Relaxed point defects in CuGaSnSe4 (I-4)

Each is one defect in a periodic cell, named by the atoms that it adds and removes. Nearby atoms may have rearranged, and its site needn't be the most stable one. Unless it was free, the lattice is the bulk crystal's, which may come from another functional.

One interstitial Sn atom (Cu8Ga8Se32Sn9, charge +1, atomic moments summing to 0.7 μB), relaxed in r2SCAN:
57
Lattice="-11.2181 0 0 0 -11.2181 0 -5.6091 -5.6091 11.1899" pbc="T T T"
Se -1.127 -1.655 0.835
Se -7.208 -1.342 1.345
Se -4.108 -10.013 1.392
Se -9.669 -9.943 1.38
Se -7.123 -6.927 1.401
Se -1.543 -6.903 1.371
Se -9.589 -4.49 1.356
Se -4.109 -4.374 1.386
Sn -11.087 -8.283 2.728
Sn -5.811 -2.974 2.717
Sn -11.107 -2.974 2.852
Sn -2.412 -11.614 2.962
Sn -5.658 -8.415 2.957
Se -9.624 -12.392 4.174
Se -7.312 -10.04 4.201
Se -9.625 -6.857 4.249
Se -4.048 -6.751 4.204
Se -12.844 -4.486 4.171
Se -7.215 -4.433 4.259
Se -4.446 -12.799 4.433
Se -12.514 -9.551 4.492
Ga -11.268 -5.661 5.591
Cu -13.99 -2.966 5.614
Cu -8.491 -2.815 5.552
Ga -11.091 -11.237 5.677
Ga -5.84 -11.19 5.69
Cu -8.436 -8.454 5.651
Cu -2.996 -8.25 5.707
Ga -5.593 -5.602 5.668
Se -12.523 -12.765 6.906
Se -6.911 -12.872 7.014
Se -4.396 -9.718 6.968
Se -12.467 -7.205 7.026
Se -6.883 -7.18 7.017
Se -9.997 -4.094 6.961
Se -9.907 -9.738 7.124
Se -4.316 -4.111 7.098
Sn -14.045 -11.257 8.342
Sn -8.452 -5.632 8.336
Sn -8.444 -11.397 8.423
Sn -13.938 -5.642 8.404
Se -6.923 -15.297 9.711
Se -12.509 -9.75 9.737
Se -15.51 -7.131 9.735
Se -9.984 -7.15 9.738
Se -12.445 -15.321 9.816
Se -15.527 -12.791 9.762
Se -6.936 -9.852 9.755
Se -9.999 -12.844 9.859
Cu -16.673 -16.639 10.994
Ga -8.524 -8.565 11.019
Ga -14.069 -8.509 11.124
Ga -8.387 -14.078 11.178
Ga -13.973 -14.026 11.163
Cu -16.796 -11.29 11.168
Cu -11.257 -11.243 11.173
Cu -11.265 -5.719 11.177

Se in place of one Cu atom (Cu7Ga8Se33Sn8, charge +3), loosely relaxed in r2SCAN:
56
Lattice="-11.2181 0 0 0 -11.2181 0 -5.6091 -5.6091 11.1899" pbc="T T T"
Cu -5.624 -11.215 0.019
Ga -2.887 -8.327 0.106
Ga -8.333 -2.887 0.081
Se -4.094 -9.945 1.414
Se -7.112 -6.846 1.41
Se -1.507 -6.838 1.393
Se -9.71 -4.365 1.405
Se -4.106 -4.387 1.425
Se -7.135 -1.275 1.409
Se -9.537 -9.797 1.514
Se -1.73 -1.39 1.53
Sn -5.595 -8.385 2.821
Sn -5.626 -2.826 2.813
Sn -11.281 -8.346 2.879
Sn -11.175 -2.854 2.87
Se -9.688 -12.479 4.194
Se -4.071 -12.517 4.173
Se -12.754 -9.944 4.205
Se -7.131 -9.899 4.206
Se -9.68 -6.889 4.229
Se -4.057 -6.88 4.209
Se -12.752 -4.327 4.232
Se -7.149 -4.333 4.206
Cu -8.413 -14.004 5.565
Cu -2.824 -14.019 5.599
Ga -11.218 -11.219 5.603
Ga -5.597 -11.214 5.579
Cu -14.01 -8.41 5.591
Cu -8.408 -8.405 5.615
Ga -11.209 -5.597 5.609
Ga -5.604 -5.607 5.568
Se -12.481 -12.772 6.985
Se -6.885 -12.751 6.981
Se -9.957 -9.669 6.986
Se -4.316 -9.676 6.983
Se -6.835 -7.178 6.988
Se -12.481 -7.145 6.995
Se -9.917 -4.053 6.987
Se -4.374 -4.043 6.98
Sn -14.016 -11.236 8.342
Sn -8.407 -11.193 8.336
Sn -8.483 -5.73 8.278
Sn -13.956 -5.505 8.281
Se -15.434 -7.256 9.647
Se -6.957 -15.26 9.743
Se -9.915 -12.753 9.748
Se -12.48 -15.308 9.812
Se -15.545 -12.718 9.782
Se -12.497 -9.711 9.772
Se -6.904 -9.691 9.791
Se -9.975 -7.119 9.815
Ga -13.951 -13.913 11.125
Ga -8.514 -8.519 11.139
Se -5.624 -5.639 11.139
Cu -11.202 -11.242 11.152
Cu -5.61 -11.203 11.154

Se in place of one Cu atom (Cu7Ga8Se33Sn8, charge +1), relaxed in r2SCAN:
56
Lattice="-11.2181 0 0 0 -11.2181 0 -5.6091 -5.6091 11.1899" pbc="T T T"
Cu -5.585 -5.605 0.001
Ga -8.315 -2.933 0.041
Se -10.714 -0.449 0.499
Se -1.561 -6.89 1.33
Se -4.102 -9.931 1.369
Se -7.097 -6.816 1.414
Se -9.723 -4.385 1.385
Se -4.096 -4.349 1.403
Se -7.138 -1.299 1.38
Se -1.711 -1.403 1.49
Se -9.367 -9.735 1.669
Sn -5.586 -8.394 2.791
Sn -11.282 -8.346 2.802
Sn -11.212 -2.859 2.82
Sn -5.607 -2.797 2.801
Se -9.718 -12.495 4.183
Se -4.082 -12.481 4.187
Se -12.758 -9.924 4.179
Se -7.086 -9.892 4.237
Se -9.74 -6.896 4.233
Se -4.088 -6.873 4.213
Se -12.776 -4.352 4.197
Se -7.143 -4.3 4.192
Cu -8.422 -13.996 5.57
Ga -11.235 -11.214 5.576
Ga -5.586 -11.186 5.615
Cu -8.419 -8.394 5.591
Cu -2.798 -8.401 5.58
Ga -11.251 -5.586 5.603
Ga -5.643 -5.607 5.582
Cu -2.827 -2.804 5.566
Se -12.501 -12.764 6.961
Se -6.875 -12.74 6.965
Se -9.954 -9.681 6.955
Se -4.299 -9.662 7.014
Se -12.522 -7.123 7.012
Se -6.918 -7.111 6.998
Se -9.976 -4.043 6.95
Se -4.387 -4.03 6.963
Sn -8.445 -11.238 8.334
Sn -14.025 -5.508 8.313
Sn -14.008 -11.24 8.367
Sn -8.453 -5.549 8.361
Se -6.994 -15.195 9.668
Se -15.434 -7.286 9.722
Se -9.987 -7.1 9.745
Se -12.519 -15.309 9.812
Se -15.552 -12.73 9.789
Se -9.981 -12.702 9.767
Se -12.455 -9.739 9.761
Se -6.942 -9.71 9.766
Ga -8.464 -14.025 11.109
Cu -5.65 -11.216 11.147
Ga -8.529 -8.47 11.09
Ga -13.963 -13.903 11.163
Cu -11.232 -5.611 11.184

Se in place of one Ga atom (Cu8Ga7Se33Sn8, charge +1), relaxed in r2SCAN:
56
Lattice="-11.2181 0 0 0 -11.2181 0 -5.6091 -5.6091 11.1899" pbc="T T T"
Cu -0.012 -5.628 0.022
Se -9.693 -9.953 1.397
Se -4.068 -9.94 1.406
Se -7.13 -6.886 1.377
Se -1.558 -6.88 1.407
Se -9.667 -4.386 1.391
Se -4.082 -4.334 1.385
Se -7.13 -1.287 1.387
Se -1.52 -1.275 1.389
Sn -11.228 -2.86 2.727
Sn -11.197 -8.38 2.752
Sn -5.619 -8.412 2.778
Sn -5.604 -2.816 2.785
Se -9.568 -12.589 4.02
Se -4.105 -12.509 4.209
Se -12.796 -9.898 4.167
Se -7.138 -9.902 4.216
Se -9.704 -6.904 4.218
Se -4.09 -6.898 4.185
Se -12.74 -4.3 4.214
Se -7.106 -4.345 4.2
Cu -8.417 -2.811 5.535
Se -11.184 -11.241 5.596
Ga -5.627 -11.217 5.588
Cu -8.388 -8.384 5.64
Cu -2.806 -8.405 5.569
Ga -11.225 -5.602 5.591
Ga -5.595 -5.623 5.606
Cu -2.861 -2.824 5.61
Se -6.922 -12.729 6.98
Se -4.335 -9.692 6.975
Se -12.502 -7.135 6.986
Se -6.859 -7.128 7.023
Se -9.936 -4.069 6.968
Se -4.355 -4.086 7.009
Se -12.631 -12.865 7.089
Se -9.865 -9.487 7.128
Sn -14.089 -11.213 8.433
Sn -8.383 -11.176 8.417
Sn -14.034 -5.616 8.39
Sn -8.411 -5.588 8.382
Se -12.51 -15.315 9.792
Se -6.898 -15.304 9.805
Se -15.585 -12.759 9.819
Se -9.931 -12.708 9.779
Se -12.513 -9.709 9.788
Se -6.854 -9.689 9.833
Se -15.543 -7.125 9.809
Se -9.93 -7.123 9.782
Ga -14.025 -14.027 11.187
Ga -8.428 -14.014 11.174
Cu -11.221 -11.212 11.174
Ga -14.028 -8.429 11.187
Ga -8.412 -8.409 11.184
Cu -11.217 -5.61 11.184
Cu -5.613 -5.604 11.181

Cu in place of one Se atom (Cu9Ga8Se31Sn8, charge +1), relaxed in r2SCAN:
56
Lattice="-11.2181 0 0 0 -11.2181 0 -5.6091 -5.6091 11.1899" pbc="T T T"
Cu -5.621 -11.176 0.025
Cu -5.509 -5.732 0.041
Ga -2.694 -2.889 0.021
Se -4.029 -9.935 1.35
Se -9.625 -4.404 1.32
Se -9.644 -10.006 1.359
Se -7.129 -6.913 1.398
Se -1.498 -6.892 1.371
Se -4.058 -4.366 1.403
Se -7.097 -1.298 1.391
Se -1.486 -1.305 1.405
Sn -11.18 -8.454 2.694
Sn -5.578 -8.451 2.747
Sn -11.169 -2.9 2.698
Sn -5.57 -2.835 2.798
Se -9.699 -6.913 4.14
Se -9.709 -12.561 4.176
Se -12.78 -9.892 4.153
Se -7.128 -9.941 4.163
Se -4.063 -6.917 4.162
Se -12.696 -4.343 4.187
Se -4.137 -12.504 4.261
Se -7.101 -4.299 4.253
Ga -11.569 -11.573 5.254
Cu -8.042 -8.086 5.292
Cu -8.375 -13.993 5.637
Cu -2.865 -8.456 5.57
Ga -11.155 -5.624 5.562
Ga -5.548 -5.622 5.571
Cu -13.971 -2.794 5.562
Ga -5.718 -11.271 5.659
Se -12.454 -7.219 6.929
Se -12.446 -12.822 7.046
Se -4.339 -9.714 6.972
Se -6.787 -7.163 7.023
Se -9.915 -4.109 6.974
Se -4.229 -4.126 6.955
Se -7.138 -12.525 7.09
Sn -8.885 -10.741 8.184
Sn -14.078 -11.266 8.344
Sn -13.97 -5.648 8.403
Sn -8.336 -5.585 8.353
Cu -11.086 -8.518 8.479
Se -9.895 -12.712 9.718
Se -12.453 -15.317 9.766
Se -6.845 -15.326 9.795
Se -15.546 -12.788 9.771
Se -12.476 -9.854 9.845
Se -6.952 -9.768 9.761
Se -15.505 -7.174 9.767
Se -9.834 -7.082 9.871
Ga -8.407 -13.962 11.098
Cu -5.619 -11.259 11.124
Ga -13.994 -14.042 11.167
Ga -13.985 -8.41 11.182
Cu -16.805 -5.658 11.161

Cu in place of one Se atom (Cu9Ga8Se31Sn8, charge -1), relaxed in r2SCAN:
56
Lattice="-11.2181 0 0 0 -11.2181 0 -5.6091 -5.6091 11.1899" pbc="T T T"
Ga -2.713 -2.883 0.029
Cu -11.158 -5.6 0.063
Se -4.095 -9.93 1.328
Se -9.684 -9.985 1.371
Se -7.116 -6.917 1.393
Se -1.529 -6.882 1.361
Se -4.087 -4.372 1.406
Se -7.103 -1.283 1.363
Se -1.522 -1.292 1.42
Se -9.668 -4.282 1.468
Sn -11.285 -8.485 2.713
Sn -5.609 -8.449 2.798
Sn -5.616 -2.831 2.781
Sn -11.189 -2.738 2.902
Se -12.849 -10.017 4.002
Se -9.7 -6.988 4.109
Se -4.11 -12.533 4.204
Se -7.127 -9.978 4.233
Se -4.102 -6.926 4.239
Se -7.159 -4.3 4.226
Se -12.703 -4.355 4.26
Se -9.761 -12.412 4.369
Cu -13.98 -8.508 5.516
Cu -8.329 -8.319 5.511
Cu -8.395 -13.957 5.635
Ga -11.169 -5.729 5.571
Ga -5.623 -5.588 5.6
Cu -2.82 -2.825 5.622
Ga -5.619 -11.291 5.651
Ga -11.26 -10.828 5.709
Se -12.499 -12.661 6.927
Se -12.246 -7.461 6.919
Se -4.305 -9.714 6.971
Se -6.892 -7.175 7.016
Se -9.932 -4.151 6.951
Se -4.379 -4.071 7.014
Se -6.943 -12.67 7.102
Cu -10.365 -9.16 7.177
Sn -8.576 -10.86 8.221
Sn -13.923 -5.701 8.261
Sn -14.04 -11.268 8.385
Sn -8.422 -5.629 8.394
Se -9.891 -12.67 9.699
Se -6.918 -15.357 9.82
Se -12.487 -15.329 9.763
Se -12.509 -9.754 9.803
Se -9.889 -7.248 9.761
Se -15.512 -7.131 9.767
Se -15.536 -12.742 9.852
Se -6.823 -9.722 9.859
Ga -8.457 -13.955 11.108
Cu -11.2 -5.646 11.114
Ga -13.986 -14.073 11.172
Cu -11.192 -11.279 11.168
Ga -14.037 -8.404 11.179
Cu -5.604 -5.662 11.171

Cu in place of one Se atom (Cu9Ga8Se31Sn8, charge -3), loosely relaxed in r2SCAN:
56
Lattice="-11.2181 0 0 0 -11.2181 0 -5.6091 -5.6091 11.1899" pbc="T T T"
Cu -11.178 -5.669 0.069
Se -4.079 -9.931 1.198
Se -7.146 -6.94 1.297
Se -1.554 -1.295 1.306
Se -9.652 -4.262 1.366
Se -7.099 -1.256 1.397
Se -9.649 -10.026 1.478
Se -1.55 -6.829 1.498
Se -4.064 -4.41 1.496
Sn -5.617 -8.476 2.71
Sn -11.272 -8.484 2.753
Sn -5.617 -2.833 2.794
Sn -11.188 -2.713 2.831
Se -12.85 -10.019 4.016
Se -9.675 -7.005 4.139
Se -4.1 -12.528 4.186
Se -7.102 -9.978 4.221
Se -4.15 -6.949 4.193
Se -12.654 -4.339 4.24
Se -7.184 -4.295 4.203
Se -9.785 -12.392 4.345
Cu -2.796 -8.508 5.503
Cu -13.999 -14.024 5.601
Cu -8.443 -13.959 5.61
Cu -8.317 -8.341 5.562
Ga -11.102 -5.672 5.604
Ga -5.701 -5.653 5.592
Ga -5.571 -11.25 5.665
Ga -11.298 -10.831 5.78
Se -12.516 -12.646 6.945
Se -12.277 -7.421 6.882
Se -4.397 -4.079 6.914
Se -6.947 -12.668 7.04
Se -4.278 -9.735 6.993
Se -6.906 -7.154 7.039
Se -9.881 -4.178 6.991
Cu -10.392 -9.146 7.281
Sn -8.558 -10.862 8.198
Sn -13.955 -5.686 8.196
Sn -14.043 -11.297 8.604
Sn -8.392 -5.619 8.711
Se -12.532 -15.341 9.74
Se -9.839 -12.646 9.731
Se -10.126 -7.55 9.684
Se -6.622 -15.046 9.843
Se -15.773 -12.965 9.834
Se -12.308 -9.593 9.768
Se -15.488 -7.098 9.773
Se -6.839 -9.746 9.876
Cu -11.224 -5.706 11.038
Ga -14.101 -14.127 11.143
Ga -8.319 -13.897 11.106
Ga -13.942 -8.373 11.125
Cu -16.81 -16.8 11.17
Cu -11.174 -11.237 11.177
Ga -8.437 -8.538 11.165

Cu in place of one Se atom (Cu9Ga8Se31Sn8, charge -2, atomic moments summing to 0.7 μB), relaxed in r2SCAN:
56
Lattice="-11.2181 0 0 0 -11.2181 0 -5.6091 -5.6091 11.1899" pbc="T T T"
Cu -11.157 -5.644 0.085
Se -4.087 -9.95 1.261
Se -9.66 -10.006 1.439
Se -7.131 -6.932 1.356
Se -1.537 -6.861 1.445
Se -4.077 -4.397 1.447
Se -9.656 -4.263 1.43
Se -7.097 -1.271 1.375
Se -1.546 -1.291 1.356
Sn -11.275 -8.487 2.748
Sn -5.608 -8.474 2.747
Sn -5.612 -2.834 2.781
Sn -11.191 -2.707 2.869
Se -12.83 -10.019 4.042
Se -9.698 -6.984 4.135
Se -4.105 -12.521 4.182
Se -7.117 -9.981 4.22
Se -4.116 -6.948 4.199
Se -12.691 -4.337 4.231
Se -7.169 -4.298 4.206
Se -9.778 -12.384 4.367
Cu -2.78 -8.502 5.516
Cu -8.296 -8.304 5.509
Cu -8.419 -13.953 5.608
Ga -5.602 -11.278 5.649
Ga -11.158 -5.687 5.58
Ga -5.651 -5.624 5.575
Cu -14.022 -2.808 5.598
Ga -11.255 -10.794 5.802
Se -12.503 -12.667 6.931
Se -12.296 -7.403 6.92
Se -9.929 -4.14 6.942
Se -4.394 -4.067 6.949
Se -4.31 -9.718 6.976
Se -6.874 -7.163 7.007
Se -6.939 -12.681 7.066
Cu -10.419 -9.145 7.365
Sn -8.564 -10.877 8.224
Sn -13.96 -5.677 8.232
Sn -14.054 -11.295 8.442
Sn -8.41 -5.608 8.511
Se -12.508 -15.342 9.747
Se -9.859 -12.673 9.727
Se -10.011 -7.453 9.684
Se -6.759 -15.189 9.839
Se -12.437 -9.711 9.777
Se -15.5 -7.111 9.773
Se -15.624 -12.838 9.852
Se -6.818 -9.752 9.876
Ga -8.379 -13.937 11.118
Cu -11.209 -5.696 11.054
Ga -14.033 -14.106 11.168
Cu -11.187 -11.269 11.172
Ga -8.376 -8.525 11.181
Ga -13.987 -8.39 11.153
Cu -16.813 -5.614 11.176

Cu in place of one Ga atom (Cu9Ga7Se32Sn8, charge -2), relaxed in r2SCAN:
56
Lattice="-11.2181 0 0 0 -11.2181 0 -5.6091 -5.6091 11.1899" pbc="T T T"
Cu -0.01 -11.22 0.019
Ga -8.449 -8.418 0.023
Ga -2.772 -2.803 0.023
Se -9.716 -9.93 1.431
Se -4.071 -9.931 1.375
Se -7.118 -6.89 1.386
Se -1.522 -6.872 1.376
Se -9.686 -4.347 1.377
Se -4.093 -4.33 1.399
Se -7.135 -1.284 1.365
Se -1.506 -1.297 1.431
Sn -5.6 -8.424 2.788
Sn -11.127 -2.767 2.848
Sn -5.621 -2.794 2.789
Sn -11.311 -8.453 2.851
Se -9.709 -12.48 4.235
Se -4.102 -12.519 4.218
Se -12.732 -9.953 4.246
Se -7.119 -9.913 4.218
Se -9.717 -6.905 4.189
Se -4.096 -6.907 4.215
Se -12.719 -4.309 4.192
Se -7.131 -4.306 4.211
Cu -14.012 -14.018 5.609
Cu -8.437 -13.994 5.574
Cu -11.226 -11.23 5.596
Ga -5.612 -11.219 5.619
Cu -14.01 -8.435 5.574
Cu -8.437 -8.416 5.613
Ga -11.222 -5.615 5.577
Ga -5.619 -5.613 5.583
Se -9.974 -9.685 6.934
Se -12.478 -12.76 6.952
Se -6.905 -12.73 7.009
Se -4.318 -9.706 7.004
Se -12.503 -7.139 6.99
Se -6.885 -7.137 6.988
Se -9.936 -4.084 6.976
Se -4.342 -4.088 6.974
Sn -13.988 -11.318 8.322
Sn -8.461 -11.112 8.316
Sn -14.019 -5.599 8.376
Sn -8.425 -5.614 8.378
Se -12.523 -15.303 9.82
Se -6.906 -15.324 9.806
Se -15.554 -12.743 9.814
Se -9.911 -12.702 9.765
Se -12.529 -9.727 9.764
Se -6.891 -9.697 9.817
Se -15.532 -7.105 9.807
Se -9.915 -7.125 9.823
Cu -11.219 -16.817 11.18
Ga -8.413 -13.983 11.17
Cu -11.217 -11.211 11.162
Cu -5.608 -11.218 11.178
Ga -14.021 -8.444 11.169

Cu in place of one Ga atom (Cu9Ga7Se32Sn8, charge -1, atomic moments summing to 0.8 μB), relaxed in r2SCAN:
56
Lattice="-11.2181 0 0 0 -11.2181 0 -5.6091 -5.6091 11.1899" pbc="T T T"
Cu -0.007 -11.22 0.016
Ga -8.443 -8.411 0.017
Ga -2.78 -2.809 0.022
Se -9.709 -9.934 1.421
Se -4.078 -9.928 1.377
Se -7.123 -6.885 1.387
Se -1.522 -6.872 1.365
Se -9.687 -4.35 1.37
Se -4.089 -4.338 1.403
Se -7.14 -1.284 1.374
Se -1.518 -1.284 1.419
Sn -11.302 -8.451 2.818
Sn -5.601 -8.413 2.785
Sn -11.151 -2.778 2.804
Sn -5.622 -2.804 2.784
Se -4.101 -12.524 4.215
Se -12.726 -9.928 4.239
Se -7.121 -9.92 4.21
Se -9.725 -6.918 4.191
Se -4.085 -6.901 4.21
Se -12.719 -4.299 4.194
Se -7.137 -4.313 4.207
Se -9.75 -12.521 4.257
Cu -13.992 -14.007 5.627
Cu -8.431 -14.004 5.573
Cu -11.224 -11.2 5.61
Ga -5.61 -11.22 5.612
Cu -8.443 -8.426 5.614
Cu -2.795 -8.426 5.575
Ga -11.223 -5.616 5.58
Ga -5.618 -5.614 5.572
Se -12.439 -12.762 6.973
Se -6.908 -12.725 7.006
Se -9.991 -9.669 6.974
Se -4.309 -9.711 6.997
Se -12.512 -7.13 6.991
Se -6.892 -7.146 6.989
Se -9.924 -4.098 6.977
Se -4.332 -4.084 6.972
Sn -13.981 -11.289 8.343
Sn -8.459 -11.135 8.342
Sn -14.015 -5.598 8.394
Sn -8.425 -5.622 8.397
Se -12.511 -15.296 9.821
Se -6.897 -15.324 9.8
Se -15.547 -12.74 9.796
Se -9.922 -12.709 9.771
Se -12.511 -9.715 9.769
Se -6.894 -9.697 9.806
Se -15.542 -7.109 9.8
Se -9.925 -7.129 9.828
Cu -11.223 -16.82 11.187
Ga -8.413 -13.993 11.164
Cu -11.216 -11.212 11.167
Cu -5.607 -11.22 11.167
Ga -14.022 -8.438 11.165

Cu in place of one Sn atom (Cu9Ga8Se32Sn7, charge -3), relaxed in r2SCAN:
56
Lattice="-11.2181 0 0 0 -11.2181 0 -5.6091 -5.6091 11.1899" pbc="T T T"
Cu -11.164 -11.205 0.018
Cu -5.572 -5.627 0.007
Cu -0.075 -5.633 0.018
Ga -8.432 -2.775 0.018
Ga -2.785 -2.845 0.016
Ga -8.496 -8.529 0.089
Ga -2.712 -8.307 0.089
Se -4.086 -9.92 1.374
Se -7.126 -6.915 1.369
Se -4.016 -4.4 1.434
Se -9.716 -4.331 1.377
Se -1.507 -1.293 1.377
Se -7.187 -1.221 1.419
Se -9.797 -9.878 1.476
Se -1.424 -6.953 1.482
Sn -5.606 -2.807 2.749
Cu -11.209 -8.408 2.78
Sn -5.608 -8.416 2.776
Sn -11.22 -2.81 2.808
Se -12.673 -9.828 4.089
Se -9.771 -6.968 4.096
Se -9.738 -12.51 4.233
Se -4.088 -12.507 4.192
Se -7.124 -9.894 4.231
Se -4.104 -6.926 4.235
Se -12.705 -4.311 4.247
Se -7.136 -4.31 4.195
Ga -11.346 -11.117 5.491
Ga -11.107 -5.707 5.51
Cu -14.011 -14 5.598
Ga -5.597 -11.216 5.583
Cu -13.983 -8.48 5.557
Cu -8.464 -8.332 5.555
Ga -5.634 -5.613 5.586
Cu -8.441 -2.815 5.597
Se -9.937 -9.685 6.93
Se -12.475 -12.721 6.993
Se -6.896 -12.743 6.978
Se -4.326 -9.705 7
Se -12.509 -7.144 6.958
Se -6.905 -7.129 7.006
Se -9.96 -4.104 6.992
Se -4.328 -4.086 6.972
Sn -14.017 -11.238 8.403
Sn -8.46 -11.212 8.354
Sn -13.996 -5.616 8.36
Sn -8.424 -5.587 8.406
Se -12.529 -15.29 9.783
Se -6.908 -15.341 9.848
Se -9.906 -12.759 9.794
Se -12.506 -9.703 9.844
Se -6.907 -9.714 9.767
Se -15.532 -7.127 9.771
Se -9.927 -7.131 9.839
Se -15.517 -12.708 9.854
Cu -11.251 -16.806 11.185

Cu in place of one Sn atom (Cu9Ga8Se32Sn7, charge -2, atomic moments summing to 0.8 μB), relaxed in r2SCAN:
56
Lattice="-11.2181 0 0 0 -11.2181 0 -5.6091 -5.6091 11.1899" pbc="T T T"
Cu -11.162 -11.2 0.014
Cu -5.574 -5.629 0.005
Cu -0.058 -5.641 0.025
Ga -8.424 -2.789 0.016
Ga -2.791 -2.83 0.015
Ga -8.483 -8.505 0.065
Ga -2.727 -8.331 0.06
Se -4.085 -9.923 1.378
Se -7.126 -6.91 1.373
Se -4.044 -4.371 1.431
Se -9.711 -4.337 1.391
Se -1.503 -1.285 1.383
Se -7.163 -1.249 1.419
Se -9.772 -9.871 1.455
Se -1.47 -6.945 1.456
Cu -11.223 -8.396 2.724
Sn -5.606 -8.413 2.776
Sn -11.219 -2.808 2.805
Sn -5.609 -2.809 2.769
Se -12.623 -9.736 4.122
Se -9.826 -7.071 4.135
Se -9.729 -12.498 4.219
Se -4.077 -12.508 4.198
Se -7.124 -9.904 4.216
Se -4.106 -6.914 4.228
Se -12.714 -4.321 4.228
Se -7.149 -4.313 4.203
Ga -11.298 -11.117 5.509
Ga -11.153 -5.701 5.525
Cu -14.014 -14.016 5.596
Cu -8.436 -14.018 5.595
Ga -5.604 -11.215 5.577
Cu -14.003 -8.478 5.576
Cu -8.439 -8.341 5.569
Ga -5.629 -5.612 5.589
Se -12.487 -12.7 6.961
Se -6.892 -12.742 6.983
Se -9.916 -9.683 6.954
Se -4.326 -9.707 6.994
Se -12.52 -7.141 6.977
Se -6.898 -7.132 7.009
Se -9.949 -4.121 6.963
Se -4.328 -4.088 6.98
Sn -14.015 -11.23 8.408
Sn -8.446 -11.224 8.375
Sn -14.007 -5.607 8.387
Sn -8.426 -5.596 8.408
Se -12.516 -15.285 9.785
Se -6.903 -15.341 9.829
Se -9.922 -12.765 9.785
Se -15.523 -12.709 9.834
Se -12.496 -9.703 9.837
Se -6.908 -9.72 9.787
Se -15.537 -7.132 9.785
Se -9.936 -7.13 9.833
Cu -11.248 -16.809 11.188

Ga in place of one Se atom (Cu8Ga9Se31Sn8, charge +1), loosely relaxed in r2SCAN:
56
Lattice="-11.2181 0 0 0 -11.2181 0 -5.6091 -5.6091 11.1899" pbc="T T T"
Ga -2.738 -2.854 0.018
Ga -8.376 -2.815 0.007
Cu -11.149 -5.637 0.07
Se -4.106 -9.935 1.335
Se -9.672 -9.992 1.393
Se -7.144 -6.898 1.391
Se -1.529 -6.862 1.4
Se -4.091 -4.356 1.394
Se -7.106 -1.283 1.392
Se -1.531 -1.261 1.406
Se -9.631 -4.322 1.457
Sn -11.286 -8.491 2.701
Sn -5.62 -8.43 2.78
Sn -11.186 -2.756 2.795
Sn -5.598 -2.826 2.791
Se -12.969 -9.938 3.992
Se -4.12 -12.521 4.238
Se -7.142 -9.936 4.25
Se -9.78 -7.009 4.229
Se -4.113 -6.902 4.203
Se -12.716 -4.298 4.199
Se -7.152 -4.289 4.24
Se -9.771 -12.423 4.306
Ga -11.501 -11.13 5.458
Cu -8.246 -8.212 5.506
Cu -8.395 -13.947 5.619
Cu -2.812 -8.439 5.561
Ga -11.225 -5.579 5.594
Ga -5.622 -5.605 5.581
Cu -14.031 -2.819 5.62
Ga -5.638 -11.269 5.663
Ga -10.218 -9.309 6.786
Se -12.432 -7.216 6.94
Se -12.502 -12.711 6.992
Se -4.324 -9.696 6.981
Se -9.932 -4.074 6.974
Se -4.295 -4.132 7.003
Se -6.953 -12.67 7.092
Se -6.851 -7.142 7.075
Sn -14.076 -11.238 8.406
Sn -8.492 -10.936 8.358
Sn -13.988 -5.67 8.407
Sn -8.429 -5.58 8.409
Se -9.887 -12.691 9.747
Se -9.899 -7.209 9.749
Se -12.471 -15.334 9.775
Se -6.899 -15.327 9.824
Se -15.547 -12.763 9.836
Se -12.484 -9.753 9.775
Se -15.52 -7.161 9.8
Se -6.799 -9.718 9.903
Ga -8.433 -13.959 11.149
Cu -11.198 -5.658 11.137
Ga -14.001 -14.056 11.187
Cu -11.201 -11.276 11.17
Cu -5.602 -5.643 11.172

Ga in place of one Se atom (Cu8Ga9Se31Sn8, charge +3), relaxed in r2SCAN:
56
Lattice="-11.2181 0 0 0 -11.2181 0 -5.6091 -5.6091 11.1899" pbc="T T T"
Cu -5.679 -11.194 0.004
Ga -2.826 -8.351 0.005
Ga -2.741 -2.881 0.045
Se -9.6 -4.397 1.299
Se -9.634 -10.002 1.369
Se -4.121 -9.949 1.359
Se -7.161 -6.882 1.389
Se -1.515 -6.88 1.438
Se -4.079 -4.382 1.398
Se -7.119 -1.297 1.395
Se -1.509 -1.292 1.383
Sn -11.196 -8.49 2.711
Sn -11.177 -2.9 2.657
Sn -5.675 -8.446 2.786
Sn -5.604 -2.849 2.79
Se -9.741 -12.539 4.133
Se -12.847 -9.9 4.13
Se -4.136 -12.508 4.215
Se -9.712 -7.008 4.246
Se -4.113 -6.932 4.171
Se -12.722 -4.33 4.152
Se -7.148 -4.332 4.218
Se -7.208 -9.876 4.323
Ga -11.663 -11.633 5.18
Ga -11.18 -5.575 5.53
Ga -5.656 -11.241 5.622
Cu -2.874 -8.435 5.584
Ga -5.603 -5.638 5.57
Cu -13.995 -2.801 5.559
Cu -8.422 -2.791 5.567
Cu -8.362 -8.235 5.728
Se -12.451 -7.187 6.903
Se -4.265 -4.129 6.942
Se -12.463 -12.823 7.044
Se -7.049 -12.647 7.011
Se -4.348 -9.702 6.995
Se -9.946 -4.063 6.967
Se -6.83 -7.131 7.128
Ga -10.219 -8.558 7.683
Sn -8.541 -11.003 8.345
Sn -14.042 -11.228 8.359
Sn -13.998 -5.623 8.416
Sn -8.337 -5.463 8.387
Se -9.929 -12.708 9.744
Se -12.402 -9.751 9.722
Se -12.465 -15.297 9.757
Se -15.532 -12.772 9.753
Se -6.855 -9.729 9.841
Se -15.504 -7.156 9.782
Se -9.858 -7.081 9.802
Se -6.85 -15.259 9.867
Ga -13.938 -8.414 11.13
Ga -14.007 -14.032 11.164
Cu -16.804 -11.296 11.179
Cu -11.198 -11.294 11.186
Cu -16.801 -5.642 11.172
